Relaxed structures: Pnma LaGaO3(100) on F-43m ZnSe(110)

1 cell of LaGaO3(100) on 2 of ZnSe(110), with [001] along [001]; the film is strained by +2.7% and +2.4% in the plane and −1.8% along its normal. The learned potential PET-MAD placed the film on the substrate, for up to three pairs of terminations. DFT then relaxed up to 6 Å on each side of the interface, with the rest of the substrate held and the rest of the film rigid, and the same atoms of each slab alone.

The interface (14 Ga, 14 La, 42 O, 20 Se and 20 Zn atoms), relaxed in r2SCAN+rVV10:
110
Lattice="0 5.6447 0 -7.9828 0 0 0 0 51.2" pbc="T T F"
Se -3.995 4.357 6.611
Se -0.003 4.357 6.611
Zn -5.992 3.236 7.244
Zn -2 3.236 7.244
Zn -3.991 5.633 8.68
Zn 0.001 5.633 8.68
Se -5.988 1.408 8.781
Se -1.996 1.408 8.781
Se -3.991 4.252 10.736
Se 0 4.252 10.736
Zn -5.986 2.833 10.78
Zn -1.994 2.833 10.78
Zn -3.991 0 12.75
Zn 0 0 12.75
Se -5.987 1.411 12.75
Se -1.996 1.411 12.75
Zn -5.987 2.822 14.745
Zn -1.996 2.822 14.745
Se -3.991 4.234 14.745
Se 0 4.234 14.745
Zn -3.991 0 16.741
Zn 0 0 16.741
Se -5.987 1.411 16.741
Se -1.996 1.411 16.741
Zn -5.987 2.822 18.737
Zn -1.996 2.822 18.737
Se -3.991 4.234 18.737
Se 0 4.234 18.737
Zn -3.986 0.003 20.727
Zn -0.01 0.003 20.726
Se -5.989 1.4 20.722
Se -1.998 1.416 20.738
Zn -5.991 2.809 22.713
Se -3.988 4.214 22.707
Se -0.011 4.214 22.706
Zn -1.999 2.774 22.775
Zn -7.916 5.633 24.653
Zn -4.071 5.633 24.654
Se -2.002 1.412 24.799
Se -5.993 1.53 24.761
O -7.867 4.591 26.346
O -4.13 4.591 26.346
La -2.007 3.41 27.228
La -6 3.237 27.462
Ga -7.933 0.323 27.625
Ga -4.068 0.322 27.626
O -2.009 0.059 27.784
O -6 0.733 27.785
O -3.785 2.09 28.344
O -0.23 2.091 28.344
O -7.757 4.751 29.087
O -4.246 4.753 29.088
La -2.009 0.239 30.129
O -5.998 2.774 30.105
Ga -4.011 3.113 30.107
Ga -0.006 3.113 30.111
O -2.01 3.42 30.182
La -6.003 0.291 30.291
O -3.756 1.52 31.273
O -0.266 1.52 31.267
O -7.752 4.325 31.694
O -4.238 4.329 31.697
La -2.014 3.09 32.74
Ga -4.004 0.293 32.837
Ga -0.011 0.294 32.837
O -6.013 0.683 32.79
La -5.994 3.142 32.934
O -1.995 5.554 32.881
O -3.713 1.857 34.03
O -0.308 1.87 34.032
O -7.705 4.678 34.337
O -4.303 4.692 34.336
La -2.002 0.322 35.437
O -5.987 2.732 35.487
Ga -4.003 3.117 35.532
Ga -0.013 3.116 35.533
La -6.005 0.265 35.63
O -2.021 3.505 35.575
O -3.703 1.543 36.731
O -0.304 1.557 36.729
O -7.696 4.366 37.031
O -4.294 4.378 37.034
La -2.014 3.09 38.133
Ga -4.004 0.293 38.23
Ga -0.011 0.294 38.23
O -6.013 0.683 38.183
La -5.994 3.142 38.327
O -1.995 5.554 38.274
O -3.713 1.857 39.423
O -0.308 1.87 39.425
O -4.296 4.66 39.749
O -7.697 4.663 39.753
La -2.005 0.287 40.781
O -5.998 2.753 40.978
Ga -3.99 3.114 40.96
Ga -0.028 3.116 40.957
O -2.013 3.504 40.964
La -6 0.205 41.083
O -3.693 1.496 41.992
O -0.318 1.498 41.993
O -7.745 4.346 42.598
O -4.255 4.346 42.601
O -6.001 0.542 43.484
Ga -3.9 0.424 43.552
Ga -0.11 0.427 43.554
La -2.008 3.027 43.582
O -2.004 5.493 43.659
La -6 2.878 43.763
O -3.901 1.994 44.599
O -0.118 1.997 44.602

The strained slab of Pnma LaGaO3(100) alone (14 Ga, 14 La and 42 O atoms), relaxed in r2SCAN+rVV10:
70
Lattice="0 5.6447 0 -7.9828 0 0 0 0 32" pbc="T T F"
O -7.893 4.21 6.951
O -4.113 4.205 6.953
La -2.01 3.301 7.768
O -6.001 0.688 7.894
O -2.014 0.018 8.039
Ga -7.907 0.131 7.988
Ga -4.098 0.129 7.99
La -6.003 3.157 7.956
O -3.765 1.862 8.915
O -0.255 1.861 8.909
O -7.711 4.715 9.561
O -4.298 4.716 9.565
La -2.011 0.327 10.46
O -2.011 3.437 10.544
O -6 2.71 10.556
Ga -4.016 3.085 10.577
Ga -0.005 3.086 10.583
La -6.005 0.284 10.749
O -3.728 1.516 11.749
O -0.3 1.518 11.744
O -7.733 4.302 12.147
O -4.261 4.303 12.15
O -6.015 0.66 13.243
La -2.015 3.067 13.193
Ga -4.006 0.271 13.29
Ga -0.013 0.272 13.29
O -1.997 5.531 13.334
La -5.996 3.119 13.387
O -3.715 1.835 14.483
O -0.31 1.847 14.485
O -7.707 4.656 14.79
O -4.304 4.67 14.789
La -2.003 0.299 15.89
O -5.989 2.709 15.94
Ga -4.005 3.094 15.985
Ga -0.014 3.094 15.986
O -2.023 3.483 16.028
La -6.007 0.243 16.083
O -3.705 1.52 17.184
O -0.305 1.534 17.182
O -7.698 4.343 17.484
O -4.296 4.355 17.487
O -6.015 0.66 18.636
La -2.015 3.067 18.586
Ga -4.006 0.271 18.683
Ga -0.013 0.272 18.683
O -1.997 5.531 18.727
La -5.996 3.119 18.78
O -3.715 1.835 19.876
O -0.31 1.847 19.878
O -7.699 4.641 20.206
O -4.298 4.638 20.201
La -2.007 0.264 21.234
O -6 2.731 21.431
Ga -3.992 3.091 21.413
Ga -0.03 3.094 21.41
O -2.014 3.481 21.417
La -6.002 0.182 21.536
O -3.694 1.473 22.445
O -0.32 1.475 22.446
O -7.747 4.324 23.051
O -4.257 4.324 23.054
O -6.003 0.52 23.937
Ga -3.902 0.401 24.005
Ga -0.112 0.405 24.007
La -2.01 3.004 24.035
O -2.006 5.47 24.112
La -6.002 2.855 24.216
O -3.902 1.972 25.052
O -0.12 1.974 25.055

The interface (14 Ga, 14 La, 42 O, 20 Se and 20 Zn atoms), relaxed in r2SCAN+rVV10:
110
Lattice="0 5.6447 0 -7.9828 0 0 0 0 51.84" pbc="T T F"
Se -3.995 4.357 6.801
Se -0.003 4.357 6.801
Zn -5.992 3.236 7.433
Zn -2 3.236 7.433
Zn -3.991 5.633 8.87
Zn 0.001 5.633 8.87
Se -5.988 1.408 8.971
Se -1.996 1.408 8.971
Se -3.991 4.252 10.926
Se 0 4.252 10.926
Zn -5.986 2.833 10.969
Zn -1.994 2.833 10.969
Zn -3.991 0 12.939
Zn 0 0 12.939
Se -5.987 1.411 12.939
Se -1.996 1.411 12.939
Zn -5.987 2.822 14.935
Zn -1.996 2.822 14.935
Se -3.991 4.234 14.935
Se 0 4.234 14.935
Zn -3.991 0 16.93
Zn 0 0 16.93
Se -5.987 1.411 16.93
Se -1.996 1.411 16.93
Zn -5.987 2.822 18.926
Zn -1.996 2.822 18.926
Se -3.991 4.234 18.926
Se 0 4.234 18.926
Zn -7.975 0.083 20.872
Se -5.931 1.391 20.91
Se -2.046 1.381 20.888
Zn -3.994 5.529 21.016
Se -7.969 4.165 22.734
Zn -2.015 2.841 22.827
Zn -5.96 2.818 22.881
Se -3.99 4.273 23.154
Se -1.707 1.41 24.782
Zn -7.975 5.245 24.835
Zn -3.978 0.811 24.921
Se -6.255 1.421 24.892
O -7.945 4.199 26.496
O -3.902 1.575 26.941
La -1.74 2.652 27.644
La -5.767 2.817 27.688
Ga -7.793 5.441 27.851
Ga -3.813 0.038 28.007
O -1.821 0.207 28.019
O -5.731 5.191 27.975
O -7.581 1.506 28.726
O -3.554 3.837 28.762
O -0.029 4.216 29.256
O -4.02 0.977 29.611
Ga -7.797 2.72 30.45
O -5.804 3.015 30.434
O -1.799 2.355 30.478
Ga -3.823 2.676 30.474
La -1.802 5.51 30.47
La -5.853 5.457 30.555
O -3.581 4.297 31.61
O -7.557 1.25 31.759
O -0.126 4.097 31.822
O -4.052 1.536 32.11
La -1.844 2.693 33.079
O -5.843 5.1 33.129
O -1.825 0.229 33.22
Ga -7.824 5.488 33.176
Ga -3.834 5.49 33.176
La -5.824 2.641 33.273
O -3.543 3.925 34.369
O -0.138 3.913 34.371
O -7.535 1.105 34.677
O -4.133 1.091 34.675
O -5.817 3.051 35.826
La -1.832 5.461 35.776
O -1.852 2.278 35.914
Ga -7.826 2.667 35.872
Ga -3.833 2.666 35.871
La -5.835 5.517 35.969
O -3.533 4.24 37.07
O -0.134 4.226 37.068
O -7.526 1.417 37.37
O -4.124 1.405 37.373
La -1.844 2.693 38.472
O -5.843 5.1 38.522
O -1.825 0.229 38.613
Ga -7.824 5.488 38.569
Ga -3.834 5.49 38.569
La -5.824 2.641 38.666
O -3.543 3.925 39.762
O -0.138 3.913 39.764
O -7.5 1.159 39.963
O -4.195 1.101 40.125
Ga -3.835 2.708 41.218
La -1.721 5.428 41.232
O -1.958 2.198 41.305
Ga -7.872 2.615 41.257
O -5.799 3.004 41.349
La -5.85 5.532 41.423
O -7.635 1.124 42.444
O -3.589 4.283 42.366
O -0.231 3.917 42.578
O -4.127 1.325 43.233
La -1.909 2.718 43.924
O -1.759 0.087 44.016
La -5.924 2.869 44.049
Ga -3.661 5.328 43.987
Ga -7.871 0.326 44.127
O -6.216 5.159 44.103
O -7.858 1.977 45.026
O -3.786 3.809 44.99

The strained slab of Pnma LaGaO3(100) alone (14 Ga, 14 La and 42 O atoms), relaxed in r2SCAN+rVV10:
70
Lattice="0 5.6447 0 -7.9828 0 0 0 0 32" pbc="T T F"
O -3.87 1.503 6.913
O -7.806 3.412 6.879
O -1.524 0.126 7.832
La -1.736 2.468 7.834
Ga -7.78 5.053 7.798
La -5.751 2.616 7.915
O -5.884 5.239 7.873
Ga -3.957 5.629 7.922
O -3.576 3.945 8.678
O -7.462 1.436 9.189
O -4.044 1.005 9.55
O -7.963 4.253 9.477
O -1.859 2.327 10.507
La -1.788 5.466 10.507
Ga -3.822 2.625 10.641
Ga -7.767 2.695 10.588
O -5.716 3.074 10.578
La -5.919 5.507 10.624
O -3.489 4.251 11.719
O -0.161 4.076 11.941
O -7.55 1.287 11.976
O -4.074 1.45 12.179
La -1.838 2.67 13.196
O -5.837 5.077 13.247
O -1.819 0.206 13.337
Ga -7.818 5.465 13.293
Ga -3.828 5.467 13.293
La -5.818 2.618 13.39
O -3.537 3.903 14.486
O -0.132 3.89 14.489
O -7.529 1.082 14.794
O -4.127 1.068 14.793
O -5.811 3.029 15.944
La -1.826 5.438 15.893
O -1.846 2.255 16.031
Ga -7.819 2.644 15.989
Ga -3.827 2.643 15.989
La -5.83 5.495 16.087
O -3.527 4.217 17.187
O -0.128 4.203 17.185
O -7.52 1.394 17.487
O -4.118 1.382 17.49
La -1.838 2.67 18.589
O -5.837 5.077 18.64
O -1.819 0.206 18.73
Ga -7.818 5.465 18.686
Ga -3.828 5.467 18.686
La -5.818 2.618 18.783
O -3.537 3.903 19.879
O -0.132 3.89 19.882
O -7.494 1.137 20.08
O -4.189 1.078 20.242
Ga -3.829 2.685 21.335
La -1.715 5.405 21.349
O -1.952 2.175 21.422
Ga -7.866 2.593 21.375
O -5.793 2.981 21.467
La -5.844 5.509 21.541
O -3.583 4.261 22.483
O -7.629 1.101 22.561
O -0.225 3.894 22.696
O -4.121 1.302 23.35
La -1.903 2.695 24.041
O -1.753 0.065 24.133
Ga -3.655 5.305 24.105
Ga -7.865 0.304 24.245
La -5.918 2.847 24.166
O -6.21 5.136 24.221
O -7.852 1.954 25.143
O -3.78 3.786 25.107
